Relaxed surfaces of YCu6O8 (Fm-3m)

Miller indices refer to the conventional cell with roughly a = 9.3 Å. A slab's termination, or an adsorbate's site, needn't be the most stable one. Unless it was free, the lattice is the bulk crystal's, which may come from another functional.

A (111) slab with O added as an adsorbate (Cu12O17Y2, net moment 0.8 μB), relaxed in RPBE with the first 15 atoms held:
31
Lattice="6.6637 0 0 -3.3319 5.7709 0 0 0 24.6396" pbc="T T F"
O 1.922 1.109 6.631
O 4.742 1.109 6.631
O 3.332 3.552 6.631
Y 0 0 7.215
Cu 3.332 0.037 7.269
Cu 1.698 2.867 7.269
Cu 4.965 2.867 7.269
O 0 2.241 7.969
O -1.391 4.65 7.969
O 1.391 4.65 7.969
O 0 0 9.533
Cu 0 1.924 9.911
Cu -1.666 4.809 9.911
Cu 1.666 4.809 9.911
O 0 3.847 10.288
O 0.003 1.637 11.854
O -1.912 4.955 11.854
O 1.918 4.954 11.852
Cu 1.679 0.97 12.595
Cu 4.995 0.978 12.616
Y 0.002 3.849 12.638
Cu 3.345 3.837 12.616
O 3.334 0.32 13.374
O 1.944 2.728 13.374
O 4.73 2.731 13.431
O 0.074 3.89 15.055
Cu 1.549 2.768 15.348
Cu -0.16 5.729 15.348
Cu -1.511 2.975 15.476
O 2.742 1.583 16.184
O 3.932 2.27 16.642

A (111) slab with OH added as an adsorbate (Cu12HO17Y2, net moment 1.3 μB), relaxed in RPBE with the first 15 atoms held:
32
Lattice="6.6637 0 0 -3.3319 5.7709 0 0 0 24.6396" pbc="T T F"
O 1.922 1.109 6.631
O 4.742 1.109 6.631
O 3.332 3.552 6.631
Y 0 0 7.215
Cu 3.332 0.037 7.269
Cu 1.698 2.867 7.269
Cu 4.965 2.867 7.269
O 0 2.241 7.969
O -1.391 4.65 7.969
O 1.391 4.65 7.969
O 0 0 9.533
Cu 0 1.924 9.911
Cu -1.666 4.809 9.911
Cu 1.666 4.809 9.911
O 0 3.847 10.288
O -0.016 1.64 11.844
O -1.92 4.937 11.844
O 1.924 4.958 11.85
Cu 1.66 0.958 12.562
Cu 4.994 0.969 12.628
Cu 3.336 3.84 12.628
Y -0.004 3.845 12.67
O 3.318 0.308 13.327
O 1.926 2.719 13.327
O 4.762 2.75 13.486
O 0.056 3.88 15.09
Cu 3.338 0.066 15.305
Cu 1.726 2.858 15.305
Cu 4.964 2.866 15.421
O 3.287 1.898 15.818
O -1.386 3.047 17.213
H 4.528 2.614 17.66
